Relaxed surfaces of YWB4 (Cmmm)

Miller indices refer to the conventional cell with roughly a = 7.4 Å, b = 9.5 Å, c = 3.6 Å. A slab's termination, or an adsorbate's site, needn't be the most stable one. Unless it was free, the lattice is the bulk crystal's, which may come from another functional.

A (010) slab (24 B, 6 W and 6 Y atoms), relaxed in r2SCAN+rVV10:
36
Lattice="3.6106 0 0 0 7.3972 0 0 0 28.5883" pbc="T T F"
Y 0 0 7.661
B 1.805 1.918 8.181
B 1.805 5.479 8.181
B 1.805 3.699 8.596
W 0 2.445 9.426
W 0 4.952 9.426
B 1.805 0.887 9.62
B 1.805 6.51 9.62
B 1.805 3.699 10.418
B 1.805 2.058 11.059
B 1.805 5.34 11.059
Y 0 0 11.454
Y 0 3.699 12.377
B 1.805 1.672 12.8
B 1.805 5.726 12.8
B 1.805 0 13.421
W 0 1.251 14.294
B 1.805 2.785 14.294
B 1.805 4.613 14.294
W 0 6.146 14.294
B 1.805 0 15.167
B 1.805 1.672 15.788
B 1.805 5.726 15.788
Y 0 3.699 16.212
Y 0 0 17.134
B 1.805 2.058 17.529
B 1.805 5.34 17.529
B 1.805 3.699 18.17
B 1.805 0.887 18.968
B 1.805 6.51 18.968
W 0 2.445 19.162
W 0 4.952 19.162
B 1.805 3.699 19.993
B 1.805 1.918 20.407
B 1.805 5.479 20.407
Y 0 0 20.927

A (131) slab (40 B, 10 W and 10 Y atoms), relaxed in r2SCAN+rVV10:
60
Lattice="7.0152 0 0 -2.0417 7.9741 0 0 0 25.4946" pbc="T T F"
B 0.453 4.427 7.82
B 5.16 0.7 7.861
B 3.886 1.815 7.866
W 5.846 2.825 7.972
Y 0.706 7.127 7.97
B 5.01 6.554 8.191
Y 3.226 4.365 8.396
B -1.134 5.083 8.429
B 1.01 2.92 8.555
B 3.446 7.148 8.636
W 0.207 0.773 8.724
B 2.337 1.688 8.657
B -0.268 2.595 10.023
B 5.442 3.787 9.963
W 0.57 4.763 10.033
B 2.352 6.434 10.012
B 1.912 0.491 10.225
Y 4.542 1.158 10.358
B 0.764 7.021 10.746
W 1.915 2.727 10.776
Y 5.058 6.385 10.782
B 2.771 4.968 10.939
B 0.185 1.14 10.964
B 4.063 3.768 11.046
B 1.589 4.645 12.19
B 0.298 5.857 12.168
B 6.239 0.529 12.36
B 3.638 2.612 12.44
W 2.462 6.85 12.37
Y -0.669 3.254 12.523
Y 1.926 0.499 12.971
B 4.634 1.141 13.055
B 2.033 3.224 13.135
W 3.768 4.877 13.124
B -1.082 5.87 13.327
B 4.642 7.082 13.305
B 2.167 7.958 14.448
B 1.072 2.613 14.53
B 3.46 6.759 14.556
W 6.357 1.026 14.719
B 5.467 4.706 14.749
Y 1.172 5.342 14.712
Y 3.73 2.595 15.137
B -0.655 3.262 15.27
B 1.525 1.157 15.472
B 3.879 5.293 15.482
W -1.355 6.964 15.462
B 0.789 7.94 15.531
B 5.935 2.065 16.838
W 1.05 2.98 16.771
B 0.247 0.833 16.939
B 2.784 4.579 16.859
B 0.349 6.644 17.065
Y 3.004 7.362 17.099
B 1.22 5.172 17.303
W 2.426 0.927 17.522
Y 5.525 4.6 17.524
B 4.386 1.938 17.629
B 3.113 3.053 17.634
B -1.237 7.3 17.674

A (110) slab (16 B, 4 W and 4 Y atoms), relaxed in r2SCAN+rVV10:
24
Lattice="3.6106 0 0 0 6.0147 0 0 0 25.5972" pbc="T T F"
B 1.805 0.043 7.784
B 1.805 1.73 7.83
Y 0 3.745 8.138
W 0 0.783 8.798
B 1.805 5.299 9.333
B 1.805 2.216 9.565
B 1.805 3.812 10.265
B 1.805 0.69 10.454
W 0 5.255 10.848
Y 0 2.252 11.631
B 1.805 0.161 12.116
B 1.805 4.314 12.076
B 1.805 1.305 13.481
B 1.805 3.167 13.521
Y 0 5.229 13.966
W 0 2.226 14.749
B 1.805 0.776 15.144
B 1.805 3.668 15.333
B 1.805 5.265 16.032
B 1.805 2.181 16.264
W 0 0.683 16.8
Y 0 3.736 17.459
B 1.805 1.423 17.813
B 1.805 5.751 17.767

A (221) slab (40 B, 10 W and 10 Y atoms), relaxed in r2SCAN+rVV10:
60
Lattice="6.0147 0 0 1.466 9.283 0 0 0 25.5047" pbc="T T F"
B 2.127 5.577 7.782
B 3.085 1.135 7.932
B 1.398 1.157 7.91
Y 3.714 7.737 7.933
W 2.241 3.243 8.067
B 5.225 5.603 8.147
Y 5.249 2.61 8.43
B 3.702 4.948 8.357
B 6.743 4.871 8.464
W 6.702 7.16 8.551
B 4.28 0.039 8.699
B 0.186 0.086 8.671
B 1.254 3.714 9.981
B 3.189 3.674 9.984
B 2.176 8.234 10.023
W 2.248 5.797 10.064
B 5.273 8.144 10.165
Y 2.261 1.129 10.365
W 5.246 0.617 10.816
Y 5.252 5.374 10.765
B 6.797 7.533 10.843
B 3.67 7.637 10.753
B 6.148 2.827 11.027
B 4.311 2.786 11.08
B 1.309 6.475 12.19
B 3.178 6.493 12.161
B 0.681 1.757 12.344
W 2.234 8.653 12.354
B 3.824 1.649 12.454
Y 2.242 3.919 12.562
Y 5.238 8.172 12.943
B 2.191 1.16 13.051
B 5.334 1.052 13.161
W 5.247 3.438 13.15
B 4.303 5.599 13.344
B 6.172 5.617 13.315
B 1.704 0.023 14.424
B 7.348 9.265 14.478
W 0.769 2.192 14.688
B 6.699 4.559 14.661
Y 2.228 6.718 14.739
B 3.811 4.455 14.752
Y 3.754 1.68 15.14
B 2.207 3.947 15.34
W 5.233 6.295 15.441
B 5.305 3.858 15.482
B 4.292 8.418 15.52
B 6.227 8.377 15.523
B 5.828 2.722 16.834
B 1.735 2.769 16.806
W 0.779 4.931 16.953
B 6.752 7.22 17.04
Y 0.766 0.199 17.075
B 3.779 7.143 17.148
B 2.256 6.488 17.358
W 5.24 8.849 17.437
B 2.929 1.673 17.573
B 4.617 1.652 17.595
Y 3.767 4.355 17.572
B 5.354 6.515 17.723

A (021) slab (64 B, 16 W and 16 Y atoms), relaxed in r2SCAN+rVV10:
96
Lattice="7.0152 0 0 -0.7847 12.5711 0 0 0 26.7917" pbc="T T F"
B 4.709 1.974 7.95
B 3.847 3.348 7.964
Y 6.459 4.008 8.005
Y 2.583 10.305 8.036
B 4.826 11.695 8.343
B 1.732 5.43 8.394
B 4.336 0.226 8.704
B 2.16 3.786 8.703
B 0.485 6.451 8.798
B 5.175 10.135 8.783
W 6.329 1.092 9.07
W 3.82 5.188 9.108
W -0.143 11.506 9.136
W 2.456 7.359 9.185
B 1.071 2.633 9.574
B 5.968 6.058 9.576
B 4.175 8.944 9.573
B 2.055 12.357 9.572
B 1.512 0.939 9.911
B 4.64 7.228 9.907
Y -0.141 8.63 10.178
Y 3.767 2.325 10.312
B 6.522 2.98 10.532
B 5.576 4.501 10.544
B 2.592 9.288 10.543
B 1.666 10.79 10.531
Y 1.209 5.07 10.925
Y 4.287 11.399 10.905
B 0.349 0.216 11.038
B 3.464 6.5 11.062
B 6.066 1.361 11.399
B 3.918 4.827 11.42
B 2.152 7.639 11.443
B -0.001 11.108 11.411
W 5.645 6.379 11.937
W 4.305 8.494 11.921
W 2.497 0.086 11.95
W 1.201 2.216 11.957
B 4.678 0.956 12.5
B 2.941 3.767 12.511
B 0.777 7.236 12.509
B 6.037 10.051 12.492
B 3.381 2.095 12.879
B 6.488 8.38 12.867
Y 5.648 3.5 13.122
Y 1.731 9.786 13.113
B 1.334 4.082 13.403
B 0.351 5.666 13.404
B 4.44 10.364 13.388
B 3.456 11.948 13.389
Y 3.059 6.244 13.679
Y 6.158 12.53 13.67
B 2.194 1.364 13.913
B 5.317 7.65 13.925
B 0.897 2.503 14.291
B 5.768 5.979 14.299
B 4.013 8.794 14.283
B 1.849 12.263 14.28
W 4.374 1.243 14.835
W 3.078 3.373 14.842
W 0.485 7.536 14.871
W 6.161 9.652 14.855
B 2.638 8.391 15.349
B 6.524 2.098 15.392
B 4.791 4.922 15.38
B 0.873 11.203 15.371
B 1.326 9.53 15.73
B 5.226 3.243 15.754
Y 0.503 4.631 15.887
Y 3.581 10.96 15.867
B 2.199 6.742 16.248
B 6.229 11.529 16.248
B 6.068 0.479 16.259
B 3.125 5.24 16.26
Y 1.808 1.134 16.479
Y 4.931 7.4 16.614
B 4.063 2.52 16.881
B 0.15 8.802 16.884
B 4.504 0.826 17.218
B 2.735 3.673 17.22
B 0.615 7.086 17.219
B 5.838 9.972 17.216
W 2.334 8.671 17.607
W 6.261 2.368 17.722
W 4.933 4.524 17.656
W 0.97 10.842 17.683
B 6.631 5.895 18.008
B 4.305 9.579 17.994
B 1.239 3.233 18.088
B 2.63 12.244 18.089
B -0.036 4.336 18.448
B 3.058 10.601 18.397
B 1.727 0.111 18.828
B 0.866 1.485 18.842
Y 2.208 5.725 18.755
Y 5.347 12.023 18.787
